Relaxed surfaces of VB (Cmcm)

Miller indices refer to the conventional cell with roughly a = 3.0 Å, b = 8.0 Å, c = 3.0 Å. A slab's termination, or an adsorbate's site, needn't be the most stable one. Unless it was free, the lattice is the bulk crystal's, which may come from another functional.

A (010) slab (8 B and 8 V atoms), relaxed in r2SCAN+rVV10:
16
Lattice="2.9543 0 0 0 3.0265 0 0 0 28.9121" pbc="T T F"
V 0.739 0 7.337
B 2.216 1.513 7.947
B 0.739 1.513 8.945
V 2.216 0 9.628
V 0.739 1.513 11.282
B 2.216 0 11.954
B 0.739 0 12.958
V 2.216 1.513 13.634
V 0.739 0 15.279
B 2.216 1.513 15.954
B 0.739 1.513 16.959
V 2.216 0 17.63
V 0.739 1.513 19.285
B 2.216 0 19.967
B 0.739 0 20.965
V 2.216 1.513 21.575

A (111) slab (14 B and 14 V atoms), relaxed in r2SCAN+rVV10:
28
Lattice="4.2293 0 0 -1.0829 4.1343 0 0 0 27.5875" pbc="T T F"
B 2.701 3.988 7.331
V 1.63 0.45 7.499
V -0.468 2.039 7.929
B 1.646 2.708 7.897
B 0.623 3.396 9.316
V 2.731 4.061 9.507
V 1.699 1.511 9.897
B -0.414 2.17 10.096
B 2.781 2.866 11.373
V 0.666 3.526 11.544
V 3.868 0.972 11.957
B 1.751 1.625 12.131
B 0.719 2.325 13.413
V 2.834 2.977 13.59
V 1.804 0.427 13.997
B 3.919 1.08 14.175
B 2.887 1.779 15.456
V 0.77 2.432 15.63
V 2.889 4.012 16.044
B 1.857 0.538 16.215
B 0.822 1.234 17.491
V 2.939 1.893 17.691
V 0.824 3.477 18.081
B 4.015 0.008 18.272
B 2.992 0.696 19.691
V 0.876 1.365 19.659
V 3.008 2.954 20.088
B 0.854 3.55 20.256

A (130) slab (14 B and 14 V atoms), relaxed in r2SCAN+rVV10:
28
Lattice="2.9543 0 0 0 6.0485 0 0 0 27.3146" pbc="T T F"
B 0.739 3.775 7.382
V 0.739 1.495 7.608
V 2.216 5.346 7.802
B 2.216 3.091 7.863
B 0.739 6.02 9.29
V 0.739 3.783 9.562
V 2.216 1.565 9.734
B 2.216 5.353 10.031
B 0.739 2.233 11.28
V 0.739 6.038 11.547
V 2.216 3.826 11.773
B 2.216 1.572 12.025
B 0.739 4.507 13.283
V 0.739 2.254 13.542
V 2.216 0.045 13.773
B 2.216 3.84 14.031
B 0.739 0.726 15.29
V 0.739 4.52 15.542
V 2.216 2.308 15.768
B 2.216 0.065 16.035
B 0.739 2.994 17.283
V 0.739 0.733 17.581
V 2.216 4.564 17.753
B 2.216 2.327 18.024
V 0.739 3.001 19.512
B 0.739 5.256 19.452
V 2.216 0.803 19.707
B 2.216 4.572 19.933

A (131) slab (14 B and 14 V atoms), relaxed in r2SCAN+rVV10:
28
Lattice="4.2293 0 0 0.9807 5.1021 0 0 0 25.1364" pbc="T T F"
V 2.652 4.403 7.371
B 0.638 1.216 7.571
B 4.793 4.975 7.698
V 2.714 1.733 8.018
V 0.636 3.054 8.87
B 3.776 5.015 9.169
B 2.737 3.574 9.35
V 0.678 0.43 9.624
V 2.785 1.729 10.578
B 1.7 3.692 10.81
B 0.669 2.258 11.007
V 3.813 4.22 11.229
V 0.727 0.412 12.249
B 3.866 2.385 12.466
B 2.836 0.942 12.67
V 1.745 2.915 12.888
V 3.869 4.209 13.908
B 1.803 1.069 14.129
B 1.753 4.737 14.327
V 3.916 1.598 14.558
V 1.794 2.897 15.513
B 4.945 4.855 15.786
B 3.906 3.414 15.968
V 1.837 0.273 16.267
V 3.987 1.594 17.119
B 2.889 3.455 17.438
B 1.834 2.111 17.566
V 0.801 4.026 17.765
